Relaxed structures: amorphous Ta72Ba28 oxide

A learned potential made each cell by melting and quenching, and DFT then relaxed it at 0 K.

A cell of the glass, with its volume free (Ba9O69Ta24), relaxed in r2SCAN+rVV10:
102
Lattice="11.5173 0 0 0 11.5173 0 0 0 11.5173" pbc="T T T"
Ta 5.176 7.034 0.003
O 5.691 5.067 0.239
O 6.703 11.504 0.233
Ta 2.992 0.355 0.27
O 4.359 1.793 0.364
O 2.818 4.487 0.525
Ta 2.282 6.411 0.516
O 9.445 6.563 0.476
Ta 6.719 9.546 0.73
O 8.68 9.858 0.782
O 6.846 7.583 0.979
Ta 1.383 3.321 1.181
O 0.562 5.206 1.218
O 4.023 6.572 1.492
O 4.052 10.966 1.5
O 1.596 0.085 1.63
Ba 9.307 0.87 1.764
O 1.8 7.557 2.046
O 11.509 2.296 2.192
Ta 8.387 6.642 2.151
Ba 11.041 8.876 2.157
Ba 5.025 3.641 2.386
O 2.453 2.623 2.471
O 6.101 9.809 2.481
O 7.265 5.322 2.698
O 9.849 6.222 3.141
O 8.344 8.372 3.077
Ta 1.056 0.954 3.22
O 7.878 2.223 3.224
O 5.418 1.046 3.266
Ta 4.452 10.826 3.4
O 11.195 11.279 3.375
O 3.58 9.141 3.561
O 8.105 11.095 3.764
O 2.207 5.672 3.884
Ta 2.376 7.71 3.892
O 2.913 0.337 4.068
Ta 6.996 1.101 4.367
Ta 7.334 9.357 4.391
O 0.887 8.541 4.463
O 6.152 7.741 4.612
Ba 8.771 4.452 4.703
O 5.78 10.595 4.85
O 10.092 2.368 5.014
O 2.874 3.011 5.014
O 6.213 2.843 5.13
O 0.945 1.149 5.263
Ta 2.292 4.7 5.475
O 3.387 7.293 5.533
O 0.512 4.061 5.661
Ta 5.225 6.802 5.947
O 8.363 9.126 5.882
O 4.245 4.938 6.021
O 7.64 0.759 6.208
Ta 2.869 1.225 6.176
Ba 10.98 9.95 6.231
Ta 11.31 2.352 6.339
O 6.588 5.42 6.393
O 3.32 11.08 6.696
Ta 5.675 3.634 6.751
O 4.3 2.265 7.04
O 11.234 7.307 6.99
O 9.213 4.78 7.221
O 10.116 1.103 7.297
O 1.982 5.419 7.359
O 5.541 7.83 7.381
O 1.631 1.739 7.512
O 7.192 2.887 7.641
Ta 8.144 1.197 7.972
Ba 8.172 7.264 8.02
O 11.353 3.399 8.169
Ta 0.735 6.529 8.254
Ba 4.038 9.506 8.647
O 0.533 10.437 8.62
O 5.129 4.239 8.675
Ta 9.71 4.136 8.83
O 6.553 0.587 8.927
O 1.632 8.059 8.861
Ba 2.704 3.539 9.207
O 10.561 5.981 9.237
O 9.004 11.271 9.194
O 9.029 2.397 9.275
O 10.256 8.597 9.481
Ba 11.344 1.154 9.653
O 8.165 5.027 9.771
O 5.97 6.575 9.817
O 4.067 0.259 10.039
Ta 6.369 4.647 10.047
Ta 0.684 9.346 10.087
O 1.294 5.596 10.211
O 7.479 9.07 10.191
Ta 9.163 9.829 10.354
Ta 5.741 1.089 10.6
O 6.535 2.794 10.679
O 3.397 7.128 10.664
O 10.617 3.933 10.902
O 2.157 10.297 10.851
Ta 10.98 5.753 11.191
O 10.945 10.411 11.217
O 1.719 2 11.331
O 5.133 9.019 11.317
O 0.542 7.618 11.381

A cell of the glass, with its volume free (Ba9O69Ta24), relaxed in r2SCAN+rVV10:
102
Lattice="11.5433 0 0 0 11.5433 0 0 0 11.5433" pbc="T T T"
O 8.576 9.893 0.151
O 1.398 2.795 0.432
O 5.379 7.174 0.431
Ba 2.91 4.815 0.701
O 0.464 6.512 0.746
Ta 4.646 0.987 0.818
Ba 10.203 4.647 0.834
O 8.011 6.669 0.809
O 4.978 10.726 0.984
O 0.12 0.407 1.081
O 6.56 1.442 1.221
Ta 8.867 8.324 1.331
O 1.548 8.661 1.307
O 2.892 0.693 1.558
Ba 9.149 0.732 1.573
O 4.474 2.807 1.829
Ta 6.6 3.258 1.849
O 6.004 5.199 1.752
Ta 1.187 1.621 1.894
O 6.986 8.661 2.008
O 8.379 3.412 2.268
O 10.262 7.439 2.412
Ta 6.052 7.066 2.458
O 1.957 6.125 2.638
Ta 0.614 7.632 2.591
O 11.335 2.688 2.771
O 9.154 9.689 2.814
Ba 3.45 9.99 2.913
O 4.342 7.443 3.153
O 2.239 3.011 3.404
O 0.446 9.475 3.469
O 1.357 0.541 3.762
O 6.153 3.107 3.765
O 4.261 4.831 3.778
O 7.58 0.084 3.928
Ta 4.168 2.887 3.917
O 4.628 0.944 4.016
O 11.071 5.074 4.008
O 7 6.667 3.982
Ta 3.021 6.16 4.229
Ta 0.439 3.581 4.397
O 1.4 7.464 4.472
Ta 8.83 10.234 4.557
Ba 8.447 4.563 4.728
O 5.288 9.996 4.932
Ta 0.735 10.757 4.868
O 10.286 11.3 4.87
Ta 6.01 0.104 5.04
O 10.344 2.604 5.168
O 1.975 4.884 5.268
O 9.169 8.526 5.486
O 2.397 9.9 5.532
O 3.542 7.288 5.707
O 3.864 2.994 5.79
O 0.162 9.226 6.115
O 7.596 10.373 6.141
O 0.887 2.93 6.309
Ba 6.136 7.871 6.334
Ta 1.857 8.183 6.27
O 0.529 0.294 6.604
O 6.233 0.97 6.716
Ta 10.781 1.614 6.745
O 7.146 5.364 6.95
O 0.193 6.928 6.868
Ta 10.275 8.233 7.016
Ta 2.535 3.69 7.081
O 9.972 4.78 7.121
O 9.159 0.841 7.394
O 3.736 5.159 7.681
O 9.259 7.017 8.025
O 2.504 7.861 8.003
Ta 7.312 11.163 7.956
O 2.878 2.381 8.276
Ta 8.371 5.189 8.289
O 10.541 9.491 8.333
O 5.74 10.375 8.302
O 1.337 4.641 8.447
Ta 11.277 5.546 8.385
O 10.92 2.286 8.56
O 8.133 3.328 8.668
Ba 5.47 2.738 8.807
O 5.14 7.57 8.799
Ta 3.677 6.575 8.998
O 8.265 9.872 9.07
O 7.458 0.914 9.429
Ta 9.18 1.876 9.471
O 0.205 7.063 9.471
O 10.084 4.993 9.706
O 7.388 6.02 9.749
Ba 1.397 0.878 10.039
O 10.094 0.165 10.17
O 4.659 5.258 10.239
Ta 9.958 9.85 10.167
O 0.449 9.72 10.45
O 4.27 1.294 10.615
O 2.636 7.157 10.572
Ba 6.054 9.378 10.694
Ta 0.873 7.899 11.029
O 9.371 2.506 11.146
Ta 6.3 5.668 11.238
O 6.615 3.782 11.417
O 10.259 8.24 11.382

A cell of the glass, with its volume free (Ba9O69Ta24), relaxed in r2SCAN+rVV10:
102
Lattice="11.7953 0 0 0 11.7953 0 0 0 11.7953" pbc="T T T"
O 3.952 9.246 -0.001
Ta 2.254 8.212 0.066
O 8.358 2.354 0.262
Ba 9.707 4.56 0.408
O 3.738 0.293 0.565
O 9.929 8.776 0.803
Ba 9.861 0.099 0.914
O 3.893 4.153 1.069
Ba 1.926 2.315 1.37
O 2.604 6.952 1.402
O 1.999 9.705 1.429
Ta 3.935 10.514 1.434
O 5.386 6.348 1.835
O 8.533 6.944 1.928
O 5.695 10.168 2.058
O 0.617 0.227 2.234
O 7.526 4.443 2.162
Ta 3.633 5.525 2.203
O 10.88 3.833 2.579
O 11.272 6.649 2.743
Ta 10.04 8.101 2.661
Ta 7.085 6.114 2.771
O 1.961 4.619 2.869
O 11.354 9.486 3.037
O 8.634 9.933 2.977
Ta 1.135 10.516 3.067
O 3.238 10.861 3.238
O 9.756 0.79 3.387
Ta 11.755 4.941 3.748
Ta 6.623 9.81 3.738
O 6.695 7.906 3.835
O 4.169 5.194 4.023
O 7.087 11.717 4.062
Ba 8.737 3.241 4.256
O 2.071 8.705 4.277
O 9.397 7.75 4.397
Ta 8.993 11.312 4.411
O 7.571 5.772 4.592
O 3.549 2.447 4.777
O 0.937 3.416 4.772
Ta 2.753 4.077 4.824
O 5.048 9.996 4.835
O 1.459 11.106 4.88
O 1.488 5.973 4.974
O 10.555 5.028 5.109
Ta 3.215 10.183 5.287
O 7.734 9.586 5.388
O 10.37 10.559 5.517
Ta 7.916 7.495 5.633
Ta 1.504 7.633 5.763
O 8.72 0.87 5.914
Ba 5.702 0.97 6.024
O 11.571 8.191 6.017
O 6.798 3.292 6.238
Ba 1.539 1.311 6.451
O 6.276 7.725 6.609
O 2.928 8.737 6.626
O 3.507 11.405 6.613
O 2.819 4.386 6.732
O 8.163 5.87 7.071
O 9.152 8.221 7.064
Ta 10.546 9.499 7.063
O 9.2 3.245 7.358
O 0.443 10.565 7.51
Ta 9.33 1.375 7.631
Ta 7.468 4.247 7.644
O 1.472 7.019 7.691
O 11.189 1.373 7.762
Ba 10.833 5.684 7.834
O 3.983 2.01 7.967
O 9.498 10.992 8.049
Ta 3.919 3.832 8.2
O 4.287 6.773 8.179
O 5.674 4.53 8.358
Ta 5.81 8.103 8.392
O 7.557 0.941 8.492
O 6.585 9.978 8.494
Ta 2.877 7.852 8.708
O 11.16 8.841 8.932
O 4.268 9.192 8.883
O 0.003 3.694 9.279
Ta 8.041 10.743 9.318
Ta 0.577 10.561 9.398
O 1.237 0.603 9.569
O 7.851 3.722 9.559
Ba 4.251 0.07 9.739
O 9.663 1.559 9.728
O 6.584 7.177 9.703
Ta 11.559 1.993 9.805
O 3.244 4.114 9.824
O 2.005 9.472 9.898
O 8.757 9.267 10.148
O 2.839 7.05 10.428
Ta 7.563 1.973 10.455
O 10.03 6.625 10.467
O 5.756 2.178 10.604
O 11.097 10.648 10.737
Ta 10.392 8.367 10.803
O 7.589 11.737 10.855
Ba 5.562 5.008 11.013
O 0.434 8.067 11.484
O 11.603 2.14 11.646
